Relaxed structures: Pbam PbZrO3(001) on I-42d ZnSiAs2(101)

1 cell of PbZrO3(001) on 2 of ZnSiAs2(101), with [100] along [010]; the film is strained by +3.8% and −4.9% in the plane and +0.2% along its normal. The learned potential PET-MAD placed the film on the substrate, for up to three pairs of terminations. DFT then relaxed up to 6 Å on each side of the interface, with the rest of the substrate held and the rest of the film rigid, and the same atoms of each slab alone.

The interface (40 As, 72 O, 24 Pb, 20 Si, 20 Zn and 24 Zr atoms), relaxed in r2SCAN+rVV10:
200
Lattice="5.5918 0 0 0 12.2522 0 0 0 64" pbc="T T F"
As 1.811 1.494 7.208
Zn 0.092 0.059 7.723
Zn 0.426 3.081 8.441
As 1.569 5.228 8.61
As 4.024 11.009 8.699
Si 2.779 0.737 9.223
Si 0.317 6.821 9.744
As 1.378 8.838 9.656
As 4.142 2.592 9.901
Si 2.823 4.456 10.468
Si 5.558 10.576 10.487
As 1.399 0.14 11.077
As 4.135 6.328 11.114
Zn 2.725 8.251 11.693
Zn 0.024 2.031 11.76
As 1.479 3.9 12.352
As 4.254 10.025 12.374
Zn 0 5.745 12.985
Zn 2.796 11.871 12.985
As 4.194 1.502 13.669
As 1.398 7.628 13.669
Si 2.796 3.32 14.228
Si 0 9.446 14.228
As 4.123 5.171 14.85
As 1.327 11.297 14.85
Si 0 0.895 15.472
Si 2.796 7.021 15.472
As 1.398 2.713 16.031
As 4.194 8.84 16.031
Zn 0 4.596 16.716
Zn 2.796 10.722 16.716
As 4.264 0.321 17.338
As 1.468 6.447 17.338
Zn 2.796 2.171 17.96
Zn 0 8.297 17.96
As 4.194 4.054 18.645
As 1.398 10.18 18.645
Si 2.796 5.872 19.204
Si 0 11.998 19.204
As 1.327 1.597 19.826
As 4.123 7.723 19.826
Si 0 3.447 20.448
Si 2.796 9.573 20.448
As 1.398 5.266 21.007
As 4.194 11.392 21.007
Zn 2.796 1.022 21.692
Zn 0 7.148 21.692
As 4.264 2.873 22.314
As 1.468 8.999 22.314
Zn 2.796 4.723 22.935
Zn 0 10.849 22.935
As 1.398 0.48 23.62
As 4.194 6.606 23.62
Si 0 2.298 24.179
Si 2.796 8.424 24.179
As 1.327 4.149 24.801
As 4.123 10.275 24.801
Si 0 5.999 25.423
Si 2.796 12.125 25.423
As 4.194 1.691 25.982
As 1.398 7.817 25.982
Zn 2.816 3.575 26.625
Zn 0.032 9.736 26.634
As 4.276 5.405 27.296
As 1.476 11.573 27.306
Zn 2.823 7.283 27.868
Zn 5.512 1.078 27.996
As 1.361 2.998 28.541
As 4.168 9.2 28.469
Si 0.057 4.869 29.153
Si 2.768 10.97 29.197
As 1.311 6.752 29.703
Si 3.131 2.479 29.907
As 4.183 0.456 30.082
Si 5.54 8.628 30.273
As 1.203 10.527 30.902
As 4.373 4.112 31.027
Zn 3.167 6.218 31.087
As 4.461 7.944 32.176
Zn 2.689 9.607 32.621
O 1.206 5.291 33.842
O 3.685 11.008 33.755
O 1.506 8.639 34.096
Zr 2.66 0.552 34.241
Zr 5.409 3.819 34.188
O 3.971 5.22 34.23
O 0.931 11.645 34.172
O 4.149 2.043 34.281
Zr 2.575 6.691 34.296
Zr 5.431 9.9 34.261
O 1.352 2.234 34.459
O 4.103 8.258 34.95
Pb 5.519 0.8 35.981
Pb 2.504 3.528 36.105
O 2.784 0.335 36.179
O 5.583 3.973 36.18
O 2.436 6.473 36.246
O 5.278 10.258 36.236
Pb 2.795 9.649 36.262
Pb 5.245 6.802 36.375
O 1.305 2.207 37.856
O 3.988 8.296 37.907
O 4.066 2.154 38.144
O 1.164 8.271 38.106
Zr 2.66 0.648 38.294
Zr 5.423 3.665 38.281
Zr 2.561 6.758 38.332
Zr 5.448 9.872 38.299
O 4.223 5.397 38.466
O 3.835 11.214 38.628
O 1.062 11.507 38.591
O 1.399 5.095 38.657
Pb 0.004 0.581 40.34
O 2.361 1.015 40.341
O 0.099 3.31 40.34
Pb 2.458 3.752 40.341
Pb 5.253 6.706 40.34
O 2.896 7.148 40.34
O 5.156 9.44 40.34
Pb 2.798 9.877 40.339
O 1.421 5.075 42.099
O 4.217 5.381 42.096
O 3.832 11.197 42.101
O 1.035 11.511 42.103
Zr 2.675 0.626 42.396
Zr 5.379 3.706 42.397
Zr 2.584 6.751 42.397
Zr 5.469 9.831 42.396
O 4.029 2.164 42.597
O 1.224 8.286 42.593
O 1.232 2.166 42.822
O 4.022 8.294 42.824
O 2.505 0.244 44.445
Pb 0.037 0.719 44.444
Pb 2.423 3.606 44.445
O 5.55 4.089 44.445
O 2.749 6.368 44.445
Pb 5.222 6.854 44.447
Pb 2.834 9.741 44.445
O 5.298 10.212 44.445
O 1.229 2.163 46.068
O 4.021 8.295 46.068
O 4.027 2.166 46.297
O 1.222 8.284 46.293
Zr 2.674 0.626 46.494
Zr 5.38 3.706 46.494
Zr 2.583 6.751 46.493
Zr 5.47 9.832 46.495
O 1.421 5.076 46.794
O 4.218 5.381 46.793
O 3.836 11.202 46.789
O 1.04 11.507 46.791
Pb 2.798 9.877 48.55
Pb 0.004 0.581 48.551
O 2.361 1.015 48.551
O 0.099 3.31 48.551
Pb 2.458 3.752 48.551
Pb 5.253 6.706 48.55
O 2.896 7.148 48.55
O 5.156 9.44 48.55
O 1.421 5.075 50.31
O 4.217 5.381 50.306
O 3.832 11.197 50.312
O 1.035 11.511 50.314
Zr 2.675 0.626 50.606
Zr 5.379 3.706 50.607
Zr 2.584 6.751 50.608
Zr 5.469 9.831 50.607
O 4.029 2.164 50.807
O 1.224 8.286 50.804
O 1.232 2.166 51.033
O 4.022 8.294 51.034
Pb 0.04 0.74 52.648
Pb 2.839 9.734 52.647
O 2.517 0.24 52.659
Pb 2.413 3.603 52.655
O 5.546 4.09 52.66
O 2.74 6.361 52.659
Pb 5.211 6.868 52.657
O 5.305 10.212 52.659
O 1.23 2.162 54.155
O 4.012 8.295 54.155
Zr 2.631 0.584 54.723
O 4.032 2.16 54.702
Zr 5.42 3.747 54.726
Zr 2.62 6.709 54.724
O 1.206 8.267 54.7
Zr 5.425 9.873 54.724
O 1.613 4.913 55.01
O 4.406 5.536 55.008
O 3.65 11.049 55.01
O 0.856 11.653 55.01
O 2.237 1.178 56.688
O 0.214 3.161 56.692
O 3.016 7.302 56.686
O 5.036 9.285 56.69
Pb 0.029 0.86 56.785
Pb 2.421 3.471 56.805
Pb 5.225 6.986 56.789
Pb 2.832 9.598 56.796

The strained slab of Pbam PbZrO3(001) alone (72 O, 24 Pb and 24 Zr atoms), relaxed in r2SCAN+rVV10:
120
Lattice="5.5918 0 0 0 12.2522 0 0 0 36" pbc="T T F"
O 1.304 5.106 6.561
O 4.101 5.351 6.579
O 3.943 11.239 6.558
O 1.147 11.47 6.572
Zr 2.68 0.503 6.932
Zr 5.36 3.828 6.932
Zr 2.559 6.629 6.932
Zr 5.472 9.955 6.931
O 4.022 2.166 6.994
O 1.213 8.286 6.995
O 1.225 2.163 7.214
O 4.011 8.294 7.213
Pb 5.54 0.854 8.747
Pb 2.498 3.478 8.744
Pb 5.293 6.98 8.738
Pb 2.742 9.604 8.75
O 2.614 0.259 8.871
O 5.438 4.069 8.872
O 2.623 6.387 8.872
O 5.394 10.197 8.871
O 1.226 2.166 10.449
O 4.014 8.293 10.447
O 4.023 2.162 10.712
O 1.218 8.29 10.712
Zr 2.65 0.62 10.942
Zr 5.389 3.711 10.943
Zr 2.591 6.746 10.942
Zr 5.443 9.837 10.942
O 1.397 5.091 11.263
O 4.193 5.365 11.256
O 3.84 11.214 11.258
O 1.044 11.494 11.252
Pb 5.588 0.581 12.975
O 2.353 1.015 12.976
O 0.091 3.309 12.975
Pb 2.45 3.751 12.976
Pb 5.245 6.705 12.974
O 2.888 7.147 12.975
O 5.148 9.44 12.974
Pb 2.79 9.876 12.974
O 1.413 5.074 14.734
O 4.209 5.38 14.731
O 3.824 11.197 14.736
O 1.027 11.51 14.738
Zr 2.667 0.625 15.031
Zr 5.371 3.705 15.031
Zr 2.576 6.751 15.032
Zr 5.461 9.83 15.031
O 4.021 2.163 15.232
O 1.216 8.286 15.228
O 1.224 2.165 15.457
O 4.014 8.294 15.459
O 2.497 0.244 17.08
Pb 0.029 0.718 17.079
Pb 2.415 3.606 17.08
O 5.542 4.088 17.08
O 2.741 6.367 17.08
Pb 5.214 6.853 17.082
Pb 2.826 9.74 17.08
O 5.29 10.211 17.08
O 1.221 2.163 18.703
O 4.013 8.295 18.703
O 4.019 2.166 18.932
O 1.214 8.283 18.928
Zr 2.666 0.625 19.129
Zr 5.372 3.705 19.129
Zr 2.575 6.751 19.128
Zr 5.462 9.831 19.129
O 1.413 5.075 19.429
O 4.21 5.381 19.428
O 3.828 11.202 19.424
O 1.032 11.506 19.426
Pb 5.588 0.581 21.186
O 2.353 1.015 21.186
O 0.091 3.309 21.186
Pb 2.45 3.751 21.186
Pb 5.245 6.705 21.185
O 2.888 7.147 21.185
O 5.148 9.44 21.185
Pb 2.79 9.876 21.185
O 1.413 5.074 22.944
O 4.209 5.38 22.941
O 3.824 11.197 22.946
O 1.027 11.51 22.949
Zr 2.667 0.625 23.241
Zr 5.371 3.705 23.242
Zr 2.576 6.751 23.242
Zr 5.461 9.83 23.242
O 4.021 2.163 23.442
O 1.216 8.286 23.439
O 1.224 2.165 23.668
O 4.014 8.294 23.669
O 2.509 0.239 25.294
Pb 0.032 0.739 25.283
Pb 2.405 3.602 25.29
O 5.538 4.089 25.294
O 2.732 6.36 25.294
Pb 5.203 6.867 25.292
Pb 2.831 9.733 25.282
O 5.297 10.211 25.294
O 1.222 2.161 26.79
O 4.004 8.295 26.79
O 4.024 2.159 27.337
O 1.198 8.266 27.335
Zr 2.623 0.584 27.358
Zr 5.412 3.747 27.361
Zr 2.612 6.708 27.359
Zr 5.417 9.872 27.359
O 1.605 4.912 27.644
O 4.398 5.535 27.642
O 3.642 11.049 27.645
O 0.849 11.653 27.645
O 2.229 1.177 29.322
O 0.206 3.161 29.327
O 3.008 7.301 29.321
O 5.028 9.284 29.325
Pb 0.021 0.86 29.42
Pb 2.413 3.471 29.44
Pb 5.217 6.985 29.424
Pb 2.824 9.597 29.431

The interface (40 As, 72 O, 24 Pb, 20 Si, 20 Zn and 24 Zr atoms), relaxed in r2SCAN+rVV10:
200
Lattice="5.5918 0 0 0 12.2522 0 0 0 64" pbc="T T F"
As 1.811 1.494 7.128
Zn 0.092 0.059 7.643
Zn 0.426 3.081 8.36
As 1.569 5.228 8.53
As 4.024 11.009 8.619
Si 2.779 0.737 9.142
As 1.378 8.838 9.576
Si 0.317 6.821 9.663
As 4.142 2.592 9.82
Si 2.823 4.456 10.388
Si 5.558 10.576 10.407
As 1.399 0.14 10.997
As 4.135 6.328 11.033
Zn 2.725 8.251 11.612
Zn 0.024 2.031 11.68
As 1.479 3.9 12.272
As 4.254 10.025 12.293
Zn 0 5.745 12.904
Zn 2.796 11.871 12.904
As 4.194 1.502 13.589
As 1.398 7.628 13.589
Si 2.796 3.32 14.148
Si 0 9.446 14.148
As 4.123 5.171 14.77
As 1.327 11.297 14.77
Si 0 0.895 15.392
Si 2.796 7.021 15.392
As 1.398 2.713 15.951
As 4.194 8.84 15.951
Zn 0 4.596 16.636
Zn 2.796 10.722 16.636
As 4.264 0.321 17.258
As 1.468 6.447 17.258
Zn 2.796 2.171 17.88
Zn 0 8.297 17.88
As 4.194 4.054 18.564
As 1.398 10.18 18.564
Si 2.796 5.872 19.123
Si 0 11.998 19.123
As 1.327 1.597 19.745
As 4.123 7.723 19.745
Si 0 3.447 20.367
Si 2.796 9.573 20.367
As 1.398 5.266 20.927
As 4.194 11.392 20.927
Zn 2.796 1.022 21.611
Zn 0 7.148 21.611
As 4.264 2.873 22.233
As 1.468 8.999 22.233
Zn 2.796 4.723 22.855
Zn 0 10.849 22.855
As 1.398 0.48 23.54
As 4.194 6.606 23.54
Si 0 2.298 24.099
Si 2.796 8.424 24.099
As 1.327 4.149 24.721
As 4.123 10.275 24.721
Si 0 5.999 25.343
Si 2.796 12.125 25.343
As 4.194 1.691 25.902
As 1.398 7.817 25.902
Zn 2.824 3.585 26.546
Zn 0.019 9.722 26.559
As 4.28 5.417 27.228
As 1.468 11.568 27.2
Zn 2.821 7.288 27.804
Zn 5.521 1.082 27.899
As 1.346 3.015 28.449
As 4.19 9.191 28.427
Si 0.044 4.876 29.1
Si 2.778 10.989 29.07
As 1.333 6.749 29.666
Si 3.111 2.498 29.81
As 4.172 0.48 29.948
Si 5.579 8.64 30.246
As 1.214 10.601 30.793
As 4.366 4.084 30.97
Zn 3.175 6.194 31.086
As 4.465 7.932 32.142
Zn 2.929 9.816 32.265
O 3.522 10.841 33.811
O 0.826 4.897 34
Zr 5.057 3.44 34.338
O 3.605 4.84 34.256
O 0.785 11.018 34.263
Zr 2.252 0.209 34.404
O 3.79 1.685 34.51
O 0.988 1.85 34.508
Zr 2.201 6.285 34.518
Zr 5.074 9.522 34.474
O 0.805 7.928 34.845
O 3.554 7.913 34.959
Pb 2.158 3.189 36.219
Pb 4.981 0.491 36.258
O 5.231 3.573 36.325
O 2.472 12.214 36.336
O 2.064 5.877 36.428
Pb 5.042 6.566 36.355
Pb 2.315 9.284 36.394
O 4.811 9.928 36.412
O 3.841 1.639 38.143
O 1.044 1.944 38.127
O 0.746 7.847 38.089
O 3.546 7.978 38.102
Zr 2.219 0.285 38.449
Zr 5.012 3.312 38.44
Zr 5.089 9.481 38.445
Zr 2.277 6.368 38.462
O 3.638 4.83 38.686
O 0.848 11.011 38.696
O 0.834 4.858 38.866
O 3.637 10.981 38.865
Pb 4.828 0.17 40.488
O 2.363 0.652 40.488
O 5.154 2.931 40.487
Pb 2.034 3.417 40.489
Pb 5.239 6.304 40.487
O 2.111 6.775 40.488
O 4.91 9.06 40.487
Pb 2.442 9.534 40.486
O 0.834 4.859 42.111
O 3.634 10.979 42.11
O 3.627 4.847 42.335
O 0.839 10.982 42.34
Zr 2.193 0.269 42.536
Zr 4.987 3.315 42.536
Zr 2.282 6.395 42.537
Zr 5.079 9.441 42.536
O 3.825 1.639 42.836
O 1.03 1.945 42.835
O 0.648 7.766 42.831
O 3.444 8.07 42.833
Pb 4.862 0.315 44.594
Pb 2.066 3.269 44.592
O 5.3 3.711 44.593
O 1.969 6.003 44.592
Pb 5.202 6.44 44.592
Pb 2.409 9.397 44.593
O 4.765 9.831 44.594
O 2.503 12.125 44.593
O 1.029 1.944 46.349
O 3.826 1.638 46.352
O 0.644 7.761 46.354
O 3.44 8.074 46.356
Zr 2.192 0.269 46.649
Zr 4.989 3.315 46.65
Zr 2.282 6.394 46.649
Zr 5.079 9.442 46.648
O 3.629 4.85 46.846
O 0.842 10.979 46.85
O 0.834 4.858 47.076
O 3.637 10.981 47.075
Pb 4.828 0.17 48.698
O 2.363 0.652 48.698
O 5.154 2.931 48.698
Pb 2.034 3.417 48.7
Pb 5.239 6.304 48.698
O 2.111 6.775 48.698
O 4.91 9.06 48.698
Pb 2.442 9.534 48.697
O 0.834 4.859 50.321
O 3.634 10.979 50.321
O 3.627 4.847 50.546
O 0.839 10.982 50.55
Zr 2.193 0.269 50.747
Zr 4.987 3.315 50.746
Zr 2.282 6.395 50.747
Zr 5.079 9.441 50.746
O 3.825 1.639 51.047
O 1.03 1.945 51.046
O 0.648 7.766 51.042
O 3.444 8.07 51.044
Pb 4.869 0.3 52.79
Pb 2.071 3.286 52.79
O 5.327 3.664 52.81
O 1.94 6.04 52.807
Pb 5.194 6.437 52.795
Pb 2.401 9.405 52.795
O 4.738 9.792 52.808
O 2.534 12.169 52.81
O 3.232 8.199 54.643
O 4.06 1.48 54.666
O 1.261 2.095 54.661
O 0.432 7.627 54.652
Zr 2.225 0.21 54.893
Zr 5.023 3.372 54.892
Zr 2.246 6.335 54.891
Zr 5.04 9.499 54.89
O 3.618 4.837 55.033
O 0.819 10.998 55.037
O 0.826 4.863 55.286
O 3.615 10.961 55.284
Pb 4.717 0.522 56.888
O 2.45 0.818 56.864
O 5.248 2.766 56.865
Pb 1.919 3.064 56.889
Pb 5.356 6.641 56.891
O 2.021 6.95 56.862
O 4.814 8.887 56.863
Pb 2.561 9.195 56.897

The strained slab of Pbam PbZrO3(001) alone (72 O, 24 Pb and 24 Zr atoms), relaxed in r2SCAN+rVV10:
120
Lattice="5.5918 0 0 0 12.2522 0 0 0 36" pbc="T T F"
O 0.842 4.848 6.532
O 3.618 10.965 6.533
O 3.639 4.864 6.739
O 0.823 10.998 6.738
Zr 2.266 0.13 7.02
Zr 5.055 3.458 7.02
Zr 2.205 6.255 7.018
Zr 5.008 9.584 7.018
O 0.918 1.821 7.225
O 3.716 1.762 7.205
O 0.756 7.892 7.203
O 3.554 7.944 7.222
Pb 5.004 0.49 8.827
Pb 2.193 3.1 8.834
Pb 5.061 6.616 8.825
Pb 2.28 9.226 8.828
O 5.187 3.717 8.953
O 2.079 5.997 8.951
O 4.876 9.84 8.952
O 2.39 12.121 8.952
O 3.747 1.709 10.649
O 0.951 1.877 10.644
O 3.518 8.005 10.648
O 0.722 7.833 10.653
Zr 2.2 0.256 11.02
Zr 4.991 3.333 11.021
Zr 2.271 6.381 11.018
Zr 5.073 9.459 11.019
O 3.628 4.853 11.284
O 0.84 10.982 11.284
O 0.834 4.859 11.433
O 3.636 10.983 11.432
Pb 4.827 0.171 13.055
O 2.362 0.654 13.055
O 5.153 2.933 13.055
Pb 2.034 3.419 13.057
Pb 5.238 6.305 13.055
O 2.11 6.777 13.055
O 4.909 9.061 13.055
Pb 2.441 9.535 13.054
O 0.833 4.86 14.678
O 3.633 10.98 14.678
O 3.626 4.849 14.903
O 0.839 10.983 14.907
Zr 2.192 0.27 15.103
Zr 4.987 3.316 15.103
Zr 2.282 6.396 15.104
Zr 5.078 9.443 15.103
O 3.824 1.641 15.403
O 1.029 1.946 15.403
O 0.648 7.767 15.399
O 3.443 8.071 15.4
Pb 4.861 0.317 17.161
Pb 2.065 3.27 17.16
O 5.299 3.713 17.16
O 1.968 6.005 17.16
Pb 5.202 6.441 17.16
Pb 2.408 9.398 17.16
O 4.764 9.832 17.161
O 2.503 12.127 17.161
O 3.825 1.64 18.919
O 1.028 1.945 18.916
O 0.644 7.762 18.921
O 3.439 8.076 18.924
Zr 2.191 0.271 19.217
Zr 4.988 3.316 19.217
Zr 2.281 6.395 19.216
Zr 5.078 9.443 19.216
O 3.628 4.851 19.413
O 0.841 10.981 19.417
O 0.834 4.859 19.644
O 3.636 10.983 19.642
Pb 4.827 0.171 21.266
O 2.362 0.654 21.266
O 5.153 2.933 21.265
Pb 2.034 3.419 21.267
Pb 5.238 6.305 21.265
O 2.11 6.777 21.266
O 4.909 9.061 21.265
Pb 2.441 9.535 21.264
O 0.833 4.86 22.889
O 3.633 10.98 22.888
O 3.626 4.849 23.113
O 0.839 10.983 23.117
Zr 2.192 0.27 23.314
Zr 4.987 3.316 23.314
Zr 2.282 6.396 23.315
Zr 5.078 9.443 23.314
O 3.824 1.641 23.614
O 1.029 1.946 23.613
O 0.648 7.767 23.609
O 3.443 8.071 23.611
Pb 4.868 0.302 25.358
Pb 2.07 3.287 25.358
O 5.326 3.666 25.377
O 1.939 6.042 25.374
Pb 5.193 6.438 25.362
Pb 2.4 9.406 25.363
O 4.738 9.794 25.375
O 2.533 12.17 25.377
O 4.059 1.481 27.234
O 1.26 2.096 27.228
O 0.431 7.629 27.219
O 3.231 8.2 27.21
Zr 2.224 0.211 27.46
Zr 5.022 3.374 27.46
Zr 2.245 6.337 27.458
Zr 5.039 9.501 27.458
O 3.617 4.839 27.601
O 0.818 11 27.604
O 0.825 4.864 27.854
O 3.614 10.962 27.851
O 2.449 0.819 29.431
O 5.247 2.768 29.433
O 2.02 6.952 29.429
O 4.813 8.888 29.43
Pb 4.716 0.523 29.455
Pb 1.918 3.066 29.456
Pb 5.355 6.642 29.458
Pb 2.56 9.197 29.465

The interface (40 As, 72 O, 24 Pb, 20 Si, 20 Zn and 24 Zr atoms), relaxed in r2SCAN+rVV10:
200
Lattice="5.5918 0 0 0 12.2522 0 0 0 64" pbc="T T F"
As 1.811 1.494 6.987
Zn 0.092 0.059 7.502
Zn 0.426 3.081 8.219
As 1.569 5.228 8.389
As 4.024 11.009 8.478
Si 2.779 0.737 9.002
As 1.378 8.838 9.435
Si 0.317 6.821 9.522
As 4.142 2.592 9.68
Si 2.823 4.456 10.247
Si 5.558 10.576 10.266
As 1.399 0.14 10.856
As 4.135 6.328 10.892
Zn 0.024 2.031 11.539
Zn 2.725 8.251 11.472
As 1.479 3.9 12.131
As 4.254 10.025 12.153
Zn 0 5.745 12.763
Zn 2.796 11.871 12.763
As 4.194 1.502 13.448
As 1.398 7.628 13.448
Si 2.796 3.32 14.007
Si 0 9.446 14.007
As 4.123 5.171 14.629
As 1.327 11.297 14.629
Si 0 0.895 15.251
Si 2.796 7.021 15.251
As 1.398 2.713 15.81
As 4.194 8.84 15.81
Zn 0 4.596 16.495
Zn 2.796 10.722 16.495
As 4.264 0.321 17.117
As 1.468 6.447 17.117
Zn 2.796 2.171 17.739
Zn 0 8.297 17.739
As 4.194 4.054 18.424
As 1.398 10.18 18.424
Si 2.796 5.872 18.983
Si 0 11.998 18.983
As 1.327 1.597 19.605
As 4.123 7.723 19.605
Si 0 3.447 20.227
Si 2.796 9.573 20.227
As 1.398 5.266 20.786
As 4.194 11.392 20.786
Zn 2.796 1.022 21.47
Zn 0 7.148 21.47
As 4.264 2.873 22.092
As 1.468 8.999 22.092
Zn 2.796 4.723 22.714
Zn 0 10.849 22.714
As 1.398 0.48 23.399
As 4.194 6.606 23.399
Si 0 2.298 23.958
Si 2.796 8.424 23.958
As 1.327 4.149 24.58
As 4.123 10.275 24.58
Si 0 5.999 25.202
Si 2.796 12.125 25.202
As 4.194 1.691 25.761
As 1.398 7.817 25.761
Zn 2.818 3.579 26.406
Zn 0.018 9.723 26.432
As 4.274 5.418 27.069
As 1.479 11.558 27.084
Zn 2.836 7.301 27.649
Zn 5.518 1.069 27.756
As 1.334 3.007 28.302
As 4.198 9.194 28.317
Si 0.041 4.886 28.93
Si 2.785 10.979 28.975
As 1.324 6.761 29.481
Si 3.113 2.491 29.645
As 4.184 0.481 29.816
Si 0.005 8.639 30.129
As 1.278 10.537 30.744
As 4.342 4.111 30.772
Zn 3.192 6.256 30.857
As 4.579 7.834 32.041
Zn 2.782 9.381 32.275
Pb 5.285 3.291 33.982
O 2.421 9.813 34.138
Pb 2.556 0.006 34.16
Pb 2.985 5.973 34.227
O 3.078 3.616 34.269
O 0.362 11.984 34.259
O 5.185 5.505 34.356
Pb 0.08 9.626 34.431
O 3.942 7.549 35.897
O 1.181 7.899 35.905
O 1.823 1.263 36.049
O 4.601 2.009 35.981
Zr 5.528 0.195 36.207
Zr 2.775 3.129 36.244
Zr 0.023 6.234 36.242
Zr 2.778 9.228 36.225
O 4.002 10.996 36.2
O 1.401 4.669 36.409
O 1.212 10.67 36.606
O 4.137 4.704 36.825
Pb 2.568 0.086 38.248
O 0.127 0.448 38.282
O 2.926 2.683 38.314
Pb 5.383 3.258 38.28
Pb 2.996 6.113 38.325
O 5.457 6.614 38.302
O 2.684 8.937 38.261
Pb 0.206 9.391 38.355
O 4.186 4.68 39.917
O 1.394 10.8 39.917
O 1.387 4.669 40.142
O 4.191 10.803 40.146
Zr 5.545 0.09 40.343
Zr 2.748 3.136 40.342
Zr 0.043 6.216 40.343
Zr 2.839 9.263 40.343
O 1.585 1.461 40.642
O 4.382 1.766 40.642
O 4 7.587 40.638
O 1.204 7.891 40.639
Pb 2.622 0.137 42.4
Pb 5.418 3.091 42.399
O 3.06 3.533 42.399
O 5.321 5.825 42.399
Pb 2.963 6.261 42.399
Pb 0.169 9.218 42.4
O 2.525 9.652 42.4
O 0.264 11.947 42.4
O 1.586 1.46 44.158
O 4.381 1.766 44.155
O 3.997 7.582 44.16
O 1.2 7.896 44.163
Zr 5.544 0.091 44.456
Zr 2.749 3.136 44.456
Zr 0.042 6.216 44.456
Zr 2.839 9.263 44.455
O 1.389 4.671 44.653
O 4.194 10.801 44.656
O 4.186 4.679 44.883
O 1.397 10.803 44.882
O 0.123 0.474 46.505
O 2.914 2.753 46.505
Pb 5.386 3.239 46.507
Pb 2.999 6.126 46.504
O 5.463 6.597 46.505
O 2.67 8.881 46.505
Pb 0.202 9.355 46.504
Pb 2.588 12.243 46.505
O 4.186 4.68 48.128
O 1.394 10.8 48.127
O 1.387 4.669 48.352
O 4.191 10.803 48.357
Zr 5.545 0.09 48.553
Zr 2.748 3.136 48.553
Zr 0.043 6.216 48.554
Zr 2.839 9.263 48.553
O 4 7.587 48.848
O 1.204 7.891 48.85
O 1.585 1.461 48.853
O 4.382 1.766 48.852
Pb 2.622 0.137 50.611
Pb 5.418 3.091 50.609
O 3.06 3.533 50.61
O 5.321 5.825 50.609
Pb 2.963 6.261 50.609
Pb 0.169 9.218 50.61
O 2.525 9.652 50.611
O 0.264 11.947 50.61
O 1.586 1.46 52.369
O 4.381 1.766 52.366
O 3.997 7.582 52.371
O 1.2 7.896 52.373
Zr 5.552 0.096 52.654
Zr 2.757 3.136 52.655
Zr 0.032 6.22 52.655
Zr 2.829 9.26 52.655
O 1.393 4.675 52.826
O 4.197 10.798 52.83
O 1.398 10.803 53.15
O 4.189 4.678 53.152
O 0.002 0.421 54.729
O 2.797 2.796 54.727
O 5.585 6.551 54.729
O 2.788 8.922 54.727
Pb 0.155 9.478 54.845
Pb 5.425 3.348 54.861
Pb 2.958 6.015 54.855
Pb 2.623 12.142 54.861
O 4.187 4.676 56.364
O 1.394 10.798 56.364
Zr 5.499 0.206 56.676
Zr 2.704 3.018 56.672
O 1.388 4.668 56.695
Zr 0.084 6.337 56.676
Zr 2.877 9.145 56.672
O 4.189 10.802 56.702
O 1.478 1.469 57.007
O 4.271 1.751 57.013
O 4.11 7.601 57.009
O 1.318 7.871 57.022

The strained slab of Pbam PbZrO3(001) alone (72 O, 24 Pb and 24 Zr atoms), relaxed in r2SCAN+rVV10:
120
Lattice="5.5918 0 0 0 12.2522 0 0 0 36" pbc="T T F"
Pb 5.412 3.388 6.604
Pb 2.98 5.963 6.597
Pb 0.177 9.514 6.606
Pb 2.607 12.09 6.595
O 3.192 3.674 6.687
O 5.195 5.679 6.683
O 2.395 9.801 6.686
O 0.392 11.806 6.684
O 1.809 1.275 8.378
O 4.604 1.944 8.38
O 3.783 7.406 8.376
O 0.988 8.066 8.378
Zr 0.003 0.13 8.64
Zr 2.798 3.094 8.641
O 1.382 4.661 8.638
Zr 5.584 6.256 8.64
Zr 2.79 9.22 8.64
O 4.197 10.796 8.639
O 4.183 4.678 9.188
O 1.397 10.8 9.188
O 0.132 0.475 10.706
O 2.921 2.746 10.706
Pb 5.371 3.235 10.719
Pb 3.014 6.123 10.723
O 5.457 6.6 10.705
O 2.667 8.875 10.706
Pb 0.218 9.358 10.722
Pb 2.574 12.246 10.719
O 4.188 4.679 12.334
O 1.396 10.799 12.333
O 1.389 4.668 12.558
O 4.193 10.802 12.563
Zr 5.546 0.089 12.759
Zr 2.749 3.135 12.759
Zr 0.044 6.215 12.76
Zr 2.841 9.262 12.759
O 1.587 1.46 13.059
O 4.384 1.765 13.058
O 4.002 7.586 13.055
O 1.206 7.89 13.056
Pb 2.624 0.136 14.817
Pb 5.42 3.089 14.816
O 3.062 3.532 14.816
O 5.323 5.824 14.816
Pb 2.964 6.26 14.815
Pb 0.171 9.217 14.816
O 2.527 9.651 14.817
O 0.265 11.946 14.816
O 1.588 1.459 16.575
O 4.383 1.764 16.572
O 3.998 7.581 16.577
O 1.202 7.894 16.579
Zr 5.546 0.09 16.873
Zr 2.75 3.135 16.873
Zr 0.044 6.214 16.872
Zr 2.841 9.262 16.872
O 1.391 4.67 17.069
O 4.196 10.8 17.073
O 4.188 4.678 17.3
O 1.399 10.802 17.298
O 0.124 0.473 18.922
O 2.916 2.752 18.921
Pb 5.388 3.238 18.923
Pb 3 6.124 18.921
O 5.465 6.596 18.922
O 2.671 8.88 18.921
Pb 0.203 9.354 18.92
Pb 2.59 12.242 18.922
O 4.188 4.679 20.544
O 1.396 10.799 20.544
O 1.389 4.668 20.769
O 4.193 10.802 20.773
Zr 5.546 0.089 20.97
Zr 2.749 3.135 20.969
Zr 0.044 6.215 20.971
Zr 2.841 9.262 20.97
O 1.587 1.46 21.27
O 4.384 1.765 21.269
O 4.002 7.586 21.265
O 1.206 7.89 21.267
Pb 2.624 0.136 23.028
Pb 5.42 3.089 23.026
O 3.062 3.532 23.026
O 5.323 5.824 23.026
Pb 2.964 6.26 23.026
Pb 0.171 9.217 23.027
O 2.527 9.651 23.027
O 0.265 11.946 23.027
O 1.588 1.459 24.786
O 4.383 1.764 24.783
O 3.998 7.581 24.788
O 1.202 7.894 24.79
Zr 5.554 0.095 25.07
Zr 2.758 3.135 25.071
Zr 0.034 6.219 25.072
Zr 2.831 9.259 25.072
O 1.394 4.674 25.243
O 4.198 10.797 25.247
O 4.191 4.676 25.568
O 1.4 10.802 25.567
O 0.004 0.419 27.146
O 2.798 2.795 27.143
O 5.587 6.55 27.145
O 2.79 8.921 27.144
Pb 5.427 3.347 27.277
Pb 2.959 6.014 27.272
Pb 0.157 9.477 27.261
Pb 2.625 12.141 27.277
O 4.189 4.675 28.781
O 1.396 10.797 28.78
Zr 5.5 0.205 29.093
Zr 2.706 3.017 29.089
O 1.39 4.667 29.112
Zr 0.085 6.336 29.093
Zr 2.878 9.143 29.089
O 4.191 10.801 29.118
O 1.479 1.468 29.424
O 4.273 1.75 29.43
O 4.112 7.6 29.425
O 1.32 7.87 29.439
